Relaxed surfaces of La2SiO5 (P21/c)

Miller indices refer to the conventional cell with roughly a = 9.3 Å, b = 7.6 Å, c = 7.0 Å, beta = 108.8°. A slab's termination, or an adsorbate's site, needn't be the most stable one. Unless it was free, the lattice is the bulk crystal's, which may come from another functional.

A (110) slab (16 La, 40 O and 8 Si atoms), relaxed in r2SCAN:
64
Lattice="7.0229 0 0 3.0083 11.6273 0 0 0 28.8645" pbc="T T F"
O 4.268 9.682 8.313
O 5.864 5.477 8.71
La 4.563 7.343 9.377
Si 3.72 10.617 9.485
O 9.36 11.518 9.527
O 5.585 2.818 9.717
Si 5.9 4.415 9.914
La 4.267 0.818 10.132
O 1.846 0.032 10.16
O 2.537 6.753 10.233
O 3.446 9.456 10.656
O 7.296 4.394 10.836
O 4.774 5.099 10.952
La 8.285 8.463 10.992
La 0.498 1.861 11.31
O 5.948 7.86 11.274
O 7.216 10.595 11.633
O 2.902 2.382 11.803
La 2.533 5.002 11.814
O 5.32 1.604 12.291
La 5.009 9.842 12.298
La 6.009 5.786 12.854
O 8.227 6.916 12.925
O 0.719 0.196 13.035
Si 4.052 2.409 13.003
O 2.593 9.064 13.192
O 7.835 4.013 13.441
O 4.308 3.923 13.465
O 3.708 6.61 13.513
La 8.439 11.135 13.639
Si 2.42 7.577 13.832
O 3.747 1.456 14.308
O 6.284 10.171 14.556
Si 7.611 4.05 15.032
La 1.592 0.493 15.226
O 6.323 5.017 15.352
O 2.196 7.614 15.424
O 5.724 7.704 15.4
O 7.438 2.564 15.673
O 9.312 11.432 15.83
O 1.804 4.711 15.94
Si 5.979 9.218 15.861
La 4.022 5.841 16.011
La 5.023 1.785 16.566
O 4.711 10.023 16.573
La 7.498 6.625 17.051
O 7.13 9.245 17.061
O 2.815 1.032 17.232
O 4.083 3.768 17.591
La 9.534 9.767 17.555
La 1.747 3.164 17.872
O 5.257 6.529 17.913
O 2.735 7.234 18.028
O 6.586 2.171 18.208
O 7.494 4.874 18.631
La 5.764 10.81 18.733
O 8.185 11.595 18.704
Si 4.131 7.212 18.95
O 4.446 8.809 19.148
O 0.671 0.109 19.337
Si 6.311 1.011 19.38
La 5.469 4.284 19.487
O 4.167 6.15 20.154
O 5.763 1.945 20.551

A (111) slab (24 La, 60 O and 12 Si atoms), relaxed in r2SCAN:
96
Lattice="10.3417 0 0 -3.5296 11.4798 0 0 0 27.6328" pbc="T T F"
O 6.539 6.427 7.828
O 2.414 8.294 8.133
O 2.593 5.688 8.721
La 0.463 9.282 8.701
La 6.748 11.277 8.704
Si 7.224 7.503 8.811
O -1.494 7.673 8.766
O 6.528 8.986 8.812
La 4.961 5.27 9.045
O -1.225 11.09 9.163
O 3.68 3.229 9.349
Si 2.59 7.209 9.298
O 1.83 11.042 9.44
La 1.428 3.76 9.517
O 4.644 10.986 9.566
O -0.108 1.839 9.814
O -0.624 4.732 9.876
O 3.944 7.287 10.234
O 1.285 7.47 10.282
Si 3.187 11.147 10.274
O 6.869 6.929 10.37
La 8.232 3.123 10.492
O 6.095 4.045 10.707
Si -1.295 10.681 10.752
O 6.689 1.133 11.041
La -0.988 6.753 10.992
O -0.482 9.321 10.997
O -2.928 10.623 10.994
La 4.451 2.16 11.17
La 5.565 9.028 11.224
O 3.268 10.048 11.517
O 2.735 0.35 11.801
O 1.829 3.145 11.851
La 0.38 1.139 12.41
O 8.461 4.799 12.383
La 2.129 8.149 12.532
La 6.102 5.628 12.583
O 4.067 4.185 12.685
O 1.733 5.665 12.735
O 8.591 2.268 12.831
Si 2.444 4.229 12.914
O 7.573 7.601 12.899
O 4.577 7.691 13.137
O 5.642 10.815 13.134
La 6.968 0.253 13.42
O -0.147 7.573 13.379
O 4.92 1.47 13.568
Si 8.451 3.704 13.607
Si -1.639 7.776 14.026
O 1.892 10.01 14.065
La -0.155 11.226 14.213
O 6.959 3.906 14.254
O 1.17 0.665 14.499
O 2.235 3.789 14.496
O -0.761 3.879 14.734
Si 4.368 7.251 14.719
O -1.779 9.212 14.802
O 5.079 5.814 14.898
O 2.746 7.294 14.947
La 0.71 5.852 15.049
La 4.683 3.331 15.101
La 6.432 10.34 15.223
O -1.649 6.68 15.25
O 4.983 8.335 15.782
O 4.077 11.13 15.832
O 3.544 1.432 16.115
La 1.247 2.452 16.409
La 2.362 9.32 16.463
O 9.74 0.857 16.639
O 7.294 2.158 16.636
La 7.8 4.726 16.641
O 0.123 10.347 16.592
Si 8.107 0.798 16.881
O 0.717 7.435 16.925
La -1.42 8.357 17.141
O -0.057 4.551 17.263
Si 3.625 0.333 17.359
O 5.527 4.01 17.35
O 2.868 4.192 17.399
O 7.436 6.748 17.757
O 6.92 9.641 17.819
O 2.168 0.494 18.067
La 5.384 7.72 18.116
O 4.982 0.438 18.193
Si 4.222 4.271 18.335
O 3.132 8.25 18.283
O 8.037 0.39 18.47
La 1.851 6.21 18.588
O 0.284 2.493 18.821
Si -0.412 3.977 18.822
La 0.064 0.203 18.929
La 6.349 2.198 18.932
O 8.306 3.806 18.867
O 4.219 5.792 18.911
O 4.398 3.186 19.5
O 0.273 5.053 19.804

A (021) slab (32 La, 80 O and 16 Si atoms), relaxed in r2SCAN:
128
Lattice="9.3066 0 0 -4.5402 15.3069 0 0 0 28.3596" pbc="T T F"
O 0.27 13.895 8.084
O 1.115 1.367 8.319
O 3.047 3.331 8.252
O -0.027 5.008 8.392
O 3.03 10.84 8.388
O -2.257 12.844 8.506
O -0.941 8.749 8.577
Si 2.54 1.902 8.693
O 6.297 2.12 8.773
La 2.075 5.497 9.018
O 3.145 7.764 9.045
Si -0.696 12.994 8.969
La 8.385 2.874 9.184
La 1.319 9.498 9.151
La -2.523 10.433 9.16
La -1.491 6.66 9.258
O -0.267 11.415 9.293
O 3.076 13.425 9.302
La -4.017 14.333 9.316
Si 3.27 11.828 9.633
La 1.47 15.199 9.591
O 3.459 1.136 9.706
O 5.762 8.154 9.897
La 4.931 3.42 10.091
O 4.858 11.848 10.123
O 8.308 0.699 10.201
Si 4.284 7.501 10.169
O 7.017 4.538 10.26
O 4.336 5.864 10.305
O 0.749 6.943 10.252
O -0.607 13.636 10.493
O 2.308 11.243 10.833
O 2.425 4.076 11.031
O -2.221 10.638 11.446
O -3.417 14.505 11.504
O 5.442 1.468 11.598
O -0.073 3.29 11.595
O 0.66 9.164 11.553
Si 0.379 7.56 11.723
O 3.895 8.003 11.704
O -1.213 7.169 11.817
La 0.041 11.662 11.879
Si 1.465 3.377 12.134
La -1.115 15.224 12.207
La 8.865 0.842 12.446
La 5.439 12.309 12.432
O 1.87 1.835 12.525
La 6.217 8.689 12.5
O 1.1 13.98 12.469
O 5.142 3.826 12.578
La 7.462 4.849 12.61
La 3.664 5.732 12.95
O 1.266 6.993 12.941
Si 5.525 2.276 13.021
O -1.588 12.872 13.243
La 2.509 9.42 13.279
O 3.672 13.956 13.333
O 7.07 2.421 13.538
O 5.849 6.468 13.497
O 4.728 10.289 13.48
O 1.61 4.17 13.555
Si 2.13 13.467 13.584
O 2.013 11.841 13.694
O 4.52 1.585 14.059
O 0.246 9.957 14.301
O -1.787 15.008 14.666
O 3.157 7.372 14.805
O -2.303 9.121 14.822
Si -1.904 13.381 14.776
O 0.038 1.253 14.88
O -1.083 5.074 14.863
O -3.446 12.893 15.027
La 2.258 2.122 15.081
O 1.814 13.977 15.117
Si -0.758 9.266 15.338
O 3.5 4.549 15.418
La 1.103 5.81 15.41
La 6.611 6.693 15.75
O -0.375 7.716 15.781
O 2.896 9.707 15.835
La 7.856 2.853 15.86
La 5.208 10.7 15.914
O -0.874 12.869 15.891
La 4.093 14.54 15.928
Si 3.301 8.165 16.226
La 1.341 11.625 16.153
O 5.98 4.373 16.543
La 0.186 15.187 16.481
Si 4.387 3.982 16.636
O 0.871 3.539 16.655
O 4.106 2.378 16.807
O 4.84 8.252 16.765
O -0.676 10.074 16.762
O 6.987 0.903 16.914
O 3.643 12.343 16.856
O 2.342 7.466 17.329
O 2.458 0.299 17.527
O 0.833 13.213 17.867
O 4.018 4.599 18.108
O 0.43 5.678 18.055
O 7.056 7.004 18.1
Si 0.483 4.041 18.191
O 5.765 10.843 18.158
O 4.674 15.001 18.236
La -0.164 8.122 18.269
O -0.995 3.388 18.463
O 1.308 10.406 18.654
Si -3.044 15.021 18.727
La -1.244 11.65 18.768
La 4.243 12.516 19.043
O 5.033 0.127 19.067
La 6.257 4.882 19.101
O -2.849 13.424 19.058
La 7.29 1.109 19.2
La 3.448 2.044 19.209
La 5.688 8.668 19.175
O 1.622 3.778 19.314
La 2.692 6.045 19.341
Si 0.922 13.855 19.391
O -1.53 9.422 19.587
Si 2.226 9.64 19.667
O 5.707 2.793 19.782
O 2.483 14.005 19.853
O 1.737 0.702 19.971
O 4.794 6.534 19.968
O 3.651 10.175 20.041
O 1.719 8.211 20.108
O -0.043 12.954 20.276

A (10-2) slab (24 La, 60 O and 12 Si atoms), relaxed in r2SCAN:
96
Lattice="7.5914 0 0 0 17.6428 0 0 0 27.1197" pbc="T T F"
O 4.184 5.472 7.968
O 7.203 14.293 7.968
La 6.188 5.357 9.032
O 2.729 7.57 8.99
La 5.199 14.178 9.032
O 1.066 16.391 8.99
Si 3.121 5.963 9.086
Si 0.674 14.785 9.086
O 6.535 7.586 9.243
O 4.852 16.407 9.243
O 1.789 5.083 9.378
O 2.007 13.905 9.378
O 3.269 2.245 9.834
O 0.527 11.066 9.834
La 0.875 8.688 9.962
La 2.921 17.509 9.962
La 4.64 8.512 10.298
La 6.747 17.334 10.298
O 5.742 3.369 10.421
O 4.204 6.028 10.401
O 5.645 12.19 10.421
O 7.183 14.85 10.401
Si 4.461 2.512 10.92
Si 6.926 11.333 10.92
La 1.381 3.417 11.034
La 2.415 12.238 11.034
O 1.004 0.964 11.065
O 2.792 9.786 11.065
O 4.908 1.004 11.405
O 7.201 5.499 11.396
O 6.479 9.825 11.405
O 4.187 14.321 11.396
O 3.654 3.301 12.145
O 0.142 12.122 12.145
O 0.929 7.746 12.262
O 2.866 16.567 12.262
La 4.963 5.405 12.558
Si 0.512 6.18 12.582
O 4.676 7.834 12.579
La 6.424 14.227 12.558
Si 3.284 15.002 12.582
O 6.711 16.656 12.579
O 1.812 5.258 12.834
O 1.984 14.079 12.834
O 0.571 2.676 13.305
O 3.225 11.497 13.305
La 1.018 0.216 13.403
La 2.778 9.037 13.403
La 6.574 8.806 13.717
La 4.813 17.627 13.717
O 7.02 6.346 13.815
O 4.367 15.168 13.815
O 5.78 3.764 14.286
O 5.607 12.585 14.286
O 2.915 1.187 14.54
Si 7.08 2.841 14.538
O 0.881 10.009 14.54
Si 4.308 11.663 14.538
La 2.629 3.616 14.562
La 1.167 12.438 14.562
O 6.662 1.276 14.857
O 4.725 10.097 14.857
O 3.938 5.721 14.974
O 7.449 14.542 14.974
O 0.391 3.522 15.724
O 2.684 8.018 15.714
O 3.405 12.344 15.724
O 1.112 16.839 15.714
La 6.21 5.605 16.086
O 6.588 8.057 16.054
La 5.177 14.426 16.086
O 4.8 16.879 16.054
Si 3.13 6.51 16.2
Si 0.665 15.332 16.2
O 3.388 2.993 16.719
O 1.849 5.653 16.699
O 0.408 11.815 16.719
O 1.946 14.474 16.699
La 2.951 0.509 16.822
La 0.844 9.331 16.822
La 6.717 0.334 17.158
La 4.67 9.155 17.158
O 4.323 6.777 17.286
O 7.064 15.598 17.286
O 5.803 3.938 17.742
O 5.584 12.76 17.742
O 1.057 1.436 17.877
O 2.739 10.257 17.877
Si 4.47 3.058 18.034
Si 6.917 11.88 18.034
O 4.862 1.452 18.13
La 1.403 3.665 18.087
O 6.525 10.274 18.13
La 2.393 12.486 18.087
O 3.407 3.55 19.151
O 0.388 12.372 19.151
